Relaxed structures from a DFT study of H2 adsorbed on bare InP(110)

They can include metastable forms and reference structures, such as a clean host or a free molecule. Learned potentials proposed many of the starting structures, and made any amorphous part.

A slab (H2In30P30), relaxed in r2SCAN+rVV10 with the first 24 atoms held:
62
Lattice="12.4857 0 0 0 11.7716 0 0 0 26" pbc="T T F"
P 2.082 1.655 5
P 6.243 1.657 5.001
P 10.404 1.655 5
P 2.081 7.543 5.002
P 6.243 7.545 5.001
P 10.405 7.543 5.002
In 0 0.414 5.651
In 4.163 0.413 5.651
In 8.323 0.413 5.651
In 0 6.3 5.651
In 4.162 6.301 5.651
In 8.323 6.301 5.651
In 2.083 2.927 7.23
In 6.243 2.928 7.231
In 10.403 2.927 7.23
In 2.08 8.813 7.234
In 6.243 8.815 7.232
In 10.406 8.813 7.234
P 0 4.403 7.308
P 4.162 4.407 7.311
P 8.323 4.407 7.311
P 0 10.293 7.313
P 4.161 10.292 7.313
P 8.325 10.292 7.313
In 0 0.012 9.391
In 4.162 0.011 9.391
In 8.324 0.011 9.391
P 2.081 1.51 9.39
P 6.243 1.51 9.39
P 10.404 1.51 9.389
In 0 5.892 9.387
In 4.162 5.896 9.39
In 8.323 5.896 9.39
P 2.08 7.393 9.39
P 6.242 7.395 9.389
P 10.405 7.392 9.39
In 6.243 2.929 11.547
In 10.403 2.926 11.549
P 0 4.402 11.466
P 4.161 4.406 11.469
P 8.324 4.408 11.469
In 2.079 8.814 11.546
In 6.243 8.815 11.546
In 10.406 8.814 11.545
P 0 10.293 11.465
P 4.161 10.292 11.469
P 8.324 10.292 11.47
In 2.082 2.925 11.55
In 4.161 0.415 13.13
In 8.323 0.416 13.129
In 12.484 0.401 13.144
In 0.001 6.297 13.123
In 4.163 6.302 13.127
In 8.322 6.303 13.127
P 2.08 1.656 13.779
P 6.242 1.658 13.778
P 10.403 1.657 13.778
P 2.08 7.54 13.776
P 6.243 7.546 13.779
P 10.408 7.541 13.776
H 12.42 10.096 15.116
H 0.039 10.71 15.531

A slab (H2In30P30), relaxed in r2SCAN+rVV10 with the first 24 atoms held:
62
Lattice="12.4857 0 0 0 11.7716 0 0 0 26" pbc="T T F"
P 2.082 1.655 5
P 6.243 1.657 5.001
P 10.404 1.655 5
P 2.081 7.543 5.002
P 6.243 7.545 5.001
P 10.405 7.543 5.002
In 0 0.414 5.651
In 4.163 0.413 5.651
In 8.323 0.413 5.651
In 0 6.3 5.651
In 4.162 6.301 5.651
In 8.323 6.301 5.651
In 2.083 2.927 7.23
In 6.243 2.928 7.231
In 10.403 2.927 7.23
In 2.08 8.813 7.234
In 6.243 8.815 7.232
In 10.406 8.813 7.234
P 0 4.403 7.308
P 4.162 4.407 7.311
P 8.323 4.407 7.311
P 0 10.293 7.313
P 4.161 10.292 7.313
P 8.325 10.292 7.313
In -0.001 0.011 9.391
In 4.162 0.011 9.391
In 8.324 0.011 9.39
P 2.081 1.509 9.389
P 6.243 1.509 9.39
P 10.405 1.51 9.389
In 0.001 5.894 9.387
In 4.163 5.895 9.39
In 8.323 5.895 9.391
P 2.081 7.393 9.39
P 6.243 7.394 9.39
P 10.405 7.391 9.389
In 2.081 2.929 11.546
In 10.407 2.927 11.548
P 0 4.408 11.468
P 4.164 4.404 11.468
P 8.324 4.404 11.469
In 2.08 8.814 11.545
In 6.244 8.814 11.547
In 10.403 8.814 11.543
P 0 10.292 11.469
P 4.162 10.291 11.469
P 8.324 10.293 11.464
In 6.244 2.924 11.551
In 0.001 0.417 13.127
In 4.163 0.414 13.128
In 8.33 0.4 13.142
In 0 6.305 13.125
In 4.16 6.301 13.124
In 8.319 6.3 13.125
P 2.082 1.658 13.777
P 6.246 1.651 13.78
P 10.408 1.66 13.776
P 2.08 7.544 13.778
P 6.24 7.542 13.778
P 10.401 7.543 13.775
H 8.641 10.124 15.139
H 8.23 10.634 15.498

A slab (H2In30P30), relaxed in r2SCAN+rVV10 with the first 24 atoms held:
62
Lattice="12.4857 0 0 0 11.7716 0 0 0 26" pbc="T T F"
P 2.082 1.655 5
P 6.243 1.657 5.001
P 10.404 1.655 5
P 2.081 7.543 5.002
P 6.243 7.545 5.001
P 10.405 7.543 5.002
In 0 0.414 5.651
In 4.163 0.413 5.651
In 8.323 0.413 5.651
In 0 6.3 5.651
In 4.162 6.301 5.651
In 8.323 6.301 5.651
In 2.083 2.927 7.23
In 6.243 2.928 7.231
In 10.403 2.927 7.23
In 2.08 8.813 7.234
In 6.243 8.815 7.232
In 10.406 8.813 7.234
P 0 4.403 7.308
P 4.162 4.407 7.311
P 8.323 4.407 7.311
P 0 10.293 7.313
P 4.161 10.292 7.313
P 8.325 10.292 7.313
In -0.001 0.011 9.391
In 4.161 0.01 9.39
In 8.325 0.009 9.392
P 2.081 1.509 9.389
P 6.243 1.507 9.388
P 10.404 1.51 9.39
In -0.001 5.893 9.388
In 4.162 5.896 9.389
In 8.324 5.896 9.39
P 2.08 7.392 9.39
P 6.243 7.395 9.389
P 10.405 7.394 9.391
In 2.08 2.928 11.546
In 6.244 2.929 11.541
In 10.403 2.929 11.548
P -0.001 4.406 11.469
P 4.162 4.406 11.468
P 8.323 4.408 11.464
In 2.08 8.815 11.545
In 6.242 8.811 11.548
P 4.162 10.292 11.469
P 8.324 10.29 11.471
P 12.483 10.29 11.468
In 10.403 8.809 11.552
In 0.001 0.413 13.126
In 4.161 0.416 13.127
In 8.327 0.415 13.128
In 4.159 6.303 13.126
In 8.318 6.287 13.144
In 12.484 6.301 13.128
P 2.081 1.657 13.778
P 6.244 1.658 13.775
P 10.408 1.656 13.779
P 2.078 7.544 13.777
P 6.239 7.544 13.777
P 10.402 7.538 13.781
H 7.978 4.249 15.136
H 8.543 4.652 15.417

A slab (H2In30P30), relaxed in r2SCAN+rVV10 with the first 24 atoms held:
62
Lattice="12.4857 0 0 0 11.7716 0 0 0 26" pbc="T T F"
P 2.082 1.655 5
P 6.243 1.657 5.001
P 10.404 1.655 5
P 2.081 7.543 5.002
P 6.243 7.545 5.001
P 10.405 7.543 5.002
In 0 0.414 5.651
In 4.163 0.413 5.651
In 8.323 0.413 5.651
In 0 6.3 5.651
In 4.162 6.301 5.651
In 8.323 6.301 5.651
In 2.083 2.927 7.23
In 6.243 2.928 7.231
In 10.403 2.927 7.23
In 2.08 8.813 7.234
In 6.243 8.815 7.232
In 10.406 8.813 7.234
P 0 4.403 7.308
P 4.162 4.407 7.311
P 8.323 4.407 7.311
P 0 10.293 7.313
P 4.161 10.292 7.313
P 8.325 10.292 7.313
In 0 0.012 9.391
In 4.162 0.011 9.391
In 8.323 0.011 9.391
P 2.081 1.51 9.39
P 6.243 1.51 9.39
P 10.404 1.51 9.39
In 0 5.893 9.387
In 4.162 5.896 9.39
In 8.324 5.896 9.39
P 2.08 7.393 9.39
P 6.243 7.394 9.389
P 10.406 7.393 9.39
In 6.244 2.926 11.549
In 10.404 2.93 11.547
P 0.001 4.406 11.468
P 4.162 4.403 11.467
P 8.323 4.408 11.469
In 2.081 8.814 11.546
In 6.242 8.814 11.545
In 10.405 8.815 11.546
P 0 10.293 11.469
P 4.162 10.293 11.466
P 8.323 10.292 11.469
In 2.081 2.925 11.55
In 0.001 0.416 13.13
In 4.163 0.401 13.144
In 8.324 0.416 13.129
In 4.16 6.298 13.124
In 8.324 6.304 13.127
In 12.484 6.302 13.126
P 2.082 1.656 13.779
P 6.244 1.657 13.778
P 10.405 1.658 13.778
P 2.081 7.541 13.777
P 6.24 7.542 13.776
P 10.405 7.546 13.779
H 4.267 10.104 15.123
H 4.14 10.715 15.535
